Relaxed structures from a DFT study of CoI adsorbed on Co(0001)

They can include metastable forms and reference structures, such as a clean host or a free molecule. Learned potentials proposed many of the starting structures, and made any amorphous part.

A slab (Co65I, net moment 106 μB), relaxed in rev-vdW-DF2 with the first 32 atoms held:
66
Lattice="9.913 0 0 -4.9565 8.5849 0 0 0 22.5" pbc="T T F"
Co 0 1.431 6
Co 2.478 1.431 6
Co 4.957 1.431 6
Co 7.435 1.431 6
Co -1.239 3.577 6
Co 1.239 3.577 6
Co 3.717 3.577 6
Co 6.196 3.577 6
Co -2.478 5.723 6
Co 0 5.723 6
Co 2.478 5.723 6
Co 4.957 5.723 6
Co -3.717 7.87 6
Co -1.239 7.87 6
Co 1.239 7.87 6
Co 3.717 7.87 6
Co 1.239 0.715 8.001
Co 3.717 0.715 8.001
Co 6.196 0.715 8.001
Co 8.674 0.715 8.001
Co 0 2.862 8.001
Co 2.478 2.862 8.001
Co 4.957 2.862 8.001
Co 7.435 2.862 8.001
Co -1.239 5.008 8.001
Co 1.239 5.008 8.001
Co 3.717 5.008 8.001
Co 6.196 5.008 8.001
Co -2.478 7.154 8.001
Co 0 7.154 8.001
Co 2.478 7.154 8.001
Co 4.957 7.154 8.001
Co 0.014 1.423 10.029
Co 2.481 1.421 10.027
Co 4.961 1.426 10.033
Co 7.443 1.438 10.041
Co -1.239 3.584 10.048
Co 3.725 3.58 10.036
Co 6.208 3.565 10.049
Co -2.472 5.716 10.05
Co -0.009 5.715 10.03
Co 2.496 5.716 10.023
Co 4.962 5.714 10.05
Co -3.714 7.861 10.042
Co -1.233 7.866 10.035
Co 1.248 7.862 10.028
Co 3.723 7.866 10.035
Co 1.25 3.567 10.053
Co 1.253 0.707 11.989
Co 3.728 0.706 11.976
Co 6.198 0.708 11.969
Co 8.679 0.686 11.965
Co -0.02 2.812 11.993
Co 2.539 2.817 12.011
Co 7.425 2.843 12.027
Co 4.959 2.852 11.974
Co -1.241 5.039 12.034
Co 3.701 4.992 12.022
Co 6.174 5.01 11.978
Co 1.258 5.079 11.972
Co 4.954 7.146 11.983
Co -2.477 7.162 11.976
Co 0.004 7.169 11.97
Co 2.481 7.158 11.972
Co 1.278 3.656 13.689
I -1.348 3.661 14.349

A slab (Co65I, net moment 106 μB), relaxed in rev-vdW-DF2 with the first 32 atoms held:
66
Lattice="9.913 0 0 -4.9565 8.5849 0 0 0 22.5" pbc="T T F"
Co 0 1.431 6
Co 2.478 1.431 6
Co 4.957 1.431 6
Co 7.435 1.431 6
Co -1.239 3.577 6
Co 1.239 3.577 6
Co 3.717 3.577 6
Co 6.196 3.577 6
Co -2.478 5.723 6
Co 0 5.723 6
Co 2.478 5.723 6
Co 4.957 5.723 6
Co -3.717 7.87 6
Co -1.239 7.87 6
Co 1.239 7.87 6
Co 3.717 7.87 6
Co 1.239 0.715 8.001
Co 3.717 0.715 8.001
Co 6.196 0.715 8.001
Co 8.674 0.715 8.001
Co 0 2.862 8.001
Co 2.478 2.862 8.001
Co 4.957 2.862 8.001
Co 7.435 2.862 8.001
Co -1.239 5.008 8.001
Co 1.239 5.008 8.001
Co 3.717 5.008 8.001
Co 6.196 5.008 8.001
Co -2.478 7.154 8.001
Co 0 7.154 8.001
Co 2.478 7.154 8.001
Co 4.957 7.154 8.001
Co 0.009 1.429 10.05
Co 2.473 1.428 10.049
Co 4.97 1.423 10.029
Co 7.444 1.432 10.042
Co -1.228 3.577 10.05
Co 1.256 3.573 10.049
Co 3.715 3.567 10.041
Co 6.202 3.574 10.034
Co -2.463 5.712 10.023
Co 0.001 5.715 10.036
Co 2.485 5.722 10.033
Co 4.967 5.72 10.028
Co -3.714 7.882 10.031
Co 1.249 7.873 10.027
Co 3.724 7.867 10.035
Co -1.225 7.866 10.052
Co 1.211 0.702 12.034
Co 6.21 0.708 11.989
Co 8.668 0.71 11.976
Co 3.751 0.758 11.993
Co -0.013 2.88 11.979
Co 2.49 2.88 12.027
Co 4.984 2.873 11.965
Co 7.44 2.868 11.983
Co -1.234 5.03 12.023
Co 1.248 5.011 11.974
Co 3.725 5.01 11.969
Co 6.194 5.004 11.972
Co -2.53 7.103 11.972
Co 0.068 7.125 12.011
Co 2.492 7.15 11.976
Co 4.946 7.143 11.97
Co -1.288 7.798 13.689
I 2.352 1.484 14.35

A slab (Co65I, net moment 105.9 μB), relaxed in rev-vdW-DF2 with the first 32 atoms held:
66
Lattice="9.913 0 0 -4.9565 8.5849 0 0 0 22.5" pbc="T T F"
Co 0 1.431 6
Co 2.478 1.431 6
Co 4.957 1.431 6
Co 7.435 1.431 6
Co -1.239 3.577 6
Co 1.239 3.577 6
Co 3.717 3.577 6
Co 6.196 3.577 6
Co -2.478 5.723 6
Co 0 5.723 6
Co 2.478 5.723 6
Co 4.957 5.723 6
Co -3.717 7.87 6
Co -1.239 7.87 6
Co 1.239 7.87 6
Co 3.717 7.87 6
Co 1.239 0.715 8.001
Co 3.717 0.715 8.001
Co 6.196 0.715 8.001
Co 8.674 0.715 8.001
Co 0 2.862 8.001
Co 2.478 2.862 8.001
Co 4.957 2.862 8.001
Co 7.435 2.862 8.001
Co -1.239 5.008 8.001
Co 1.239 5.008 8.001
Co 3.717 5.008 8.001
Co 6.196 5.008 8.001
Co -2.478 7.154 8.001
Co 0 7.154 8.001
Co 2.478 7.154 8.001
Co 4.957 7.154 8.001
Co 0.007 1.427 10.035
Co 2.483 1.425 10.033
Co 4.96 1.438 10.049
Co 7.441 1.429 10.049
Co -1.243 3.562 10.03
Co 1.245 3.578 10.028
Co 3.733 3.569 10.042
Co 6.208 3.562 10.048
Co 0.011 5.733 10.022
Co 2.486 5.719 10.036
Co 4.963 5.726 10.029
Co -3.718 7.866 10.028
Co -1.228 7.863 10.033
Co 1.241 7.868 10.046
Co 3.72 7.864 10.041
Co -2.477 5.726 10.053
Co 1.242 0.722 11.977
Co 3.716 0.715 11.972
Co 6.193 0.691 11.975
Co 8.687 0.706 11.976
Co 7.466 2.839 12.037
Co 0.02 2.85 11.971
Co 2.476 2.86 11.969
Co 4.939 2.859 12.027
Co -1.164 4.98 11.969
Co 1.249 5.002 11.974
Co 3.698 5.02 11.967
Co 6.145 5.005 11.989
Co -0.017 7.143 12.017
Co 2.475 7.15 11.982
Co -2.479 7.221 12.013
Co 4.961 7.162 11.987
Co -2.392 5.7 13.686
I 6.21 3.443 14.356

A slab (Co65I, net moment 106.1 μB), relaxed in rev-vdW-DF2 with the first 32 atoms held:
66
Lattice="9.913 0 0 -4.9565 8.5849 0 0 0 22.5" pbc="T T F"
Co 0 1.431 6
Co 2.478 1.431 6
Co 4.957 1.431 6
Co 7.435 1.431 6
Co -1.239 3.577 6
Co 1.239 3.577 6
Co 3.717 3.577 6
Co 6.196 3.577 6
Co -2.478 5.723 6
Co 0 5.723 6
Co 2.478 5.723 6
Co 4.957 5.723 6
Co -3.717 7.87 6
Co -1.239 7.87 6
Co 1.239 7.87 6
Co 3.717 7.87 6
Co 1.239 0.715 8.001
Co 3.717 0.715 8.001
Co 6.196 0.715 8.001
Co 8.674 0.715 8.001
Co 0 2.862 8.001
Co 2.478 2.862 8.001
Co 4.957 2.862 8.001
Co 7.435 2.862 8.001
Co -1.239 5.008 8.001
Co 1.239 5.008 8.001
Co 3.717 5.008 8.001
Co 6.196 5.008 8.001
Co -2.478 7.154 8.001
Co 0 7.154 8.001
Co 2.478 7.154 8.001
Co 4.957 7.154 8.001
Co 0.003 1.435 10.048
Co 2.489 1.434 10.047
Co 4.968 1.426 10.042
Co 7.436 1.425 10.043
Co -1.227 3.573 10.049
Co 1.247 3.552 10.02
Co 3.719 3.572 10.046
Co 6.203 3.576 10.037
Co -2.47 5.719 10.04
Co 0.005 5.727 10.037
Co 2.485 5.727 10.037
Co 4.961 5.72 10.039
Co -3.712 7.869 10.037
Co -1.239 7.868 10.019
Co 1.245 7.867 10.046
Co 3.729 7.868 10.018
Co 1.239 4.981 11.948
Co 1.244 0.698 11.972
Co 3.724 0.713 11.975
Co 6.2 0.706 12.014
Co 8.676 0.713 11.975
Co -0.017 2.853 12.027
Co 2.506 2.851 12.027
Co 4.969 2.855 11.974
Co 7.433 2.855 11.975
Co -1.254 5.025 11.985
Co 3.74 5.022 11.982
Co 6.2 5.006 11.977
Co -2.479 7.154 11.979
Co -0.036 7.188 12.015
Co 2.522 7.189 12.016
Co 4.964 7.154 11.979
Co 1.24 6.385 13.726
I 1.266 3.656 14.316

A slab (Co65I, net moment 106 μB), relaxed in rev-vdW-DF2 with the first 32 atoms held:
66
Lattice="9.913 0 0 -4.9565 8.5849 0 0 0 22.5" pbc="T T F"
Co 0 1.431 6
Co 2.478 1.431 6
Co 4.957 1.431 6
Co 7.435 1.431 6
Co -1.239 3.577 6
Co 1.239 3.577 6
Co 3.717 3.577 6
Co 6.196 3.577 6
Co -2.478 5.723 6
Co 0 5.723 6
Co 2.478 5.723 6
Co 4.957 5.723 6
Co -3.717 7.87 6
Co -1.239 7.87 6
Co 1.239 7.87 6
Co 3.717 7.87 6
Co 1.239 0.715 8.001
Co 3.717 0.715 8.001
Co 6.196 0.715 8.001
Co 8.674 0.715 8.001
Co 0 2.862 8.001
Co 2.478 2.862 8.001
Co 4.957 2.862 8.001
Co 7.435 2.862 8.001
Co -1.239 5.008 8.001
Co 1.239 5.008 8.001
Co 3.717 5.008 8.001
Co 6.196 5.008 8.001
Co -2.478 7.154 8.001
Co 0 7.154 8.001
Co 2.478 7.154 8.001
Co 4.957 7.154 8.001
Co -0.005 1.424 10.024
Co 2.499 1.422 10.031
Co 4.962 1.423 10.049
Co 7.442 1.423 10.048
Co -1.234 3.574 10.034
Co 1.243 3.568 10.029
Co 3.723 3.573 10.036
Co 6.205 3.57 10.04
Co -2.478 5.718 10.031
Co 0.007 5.728 10.039
Co 2.487 5.718 10.033
Co 4.967 5.713 10.026
Co -1.226 7.875 10.05
Co 1.24 7.857 10.048
Co 3.723 7.873 10.034
Co -3.714 7.86 10.054
Co 3.725 0.747 12.034
Co 6.225 0.716 11.977
Co 8.698 0.699 12.023
Co 1.23 0.789 11.973
Co 0.003 2.865 11.974
Co 2.481 2.877 11.971
Co 4.961 2.868 11.974
Co 7.443 2.854 11.98
Co -1.234 4.979 11.965
Co 1.247 4.999 11.968
Co 3.715 4.998 11.976
Co 6.191 4.999 11.986
Co -2.454 7.108 11.996
Co 0.018 7.132 12.027
Co 2.483 7.144 11.974
Co 4.9 7.109 12.01
Co -3.767 7.955 13.691
I -1.14 7.933 14.346
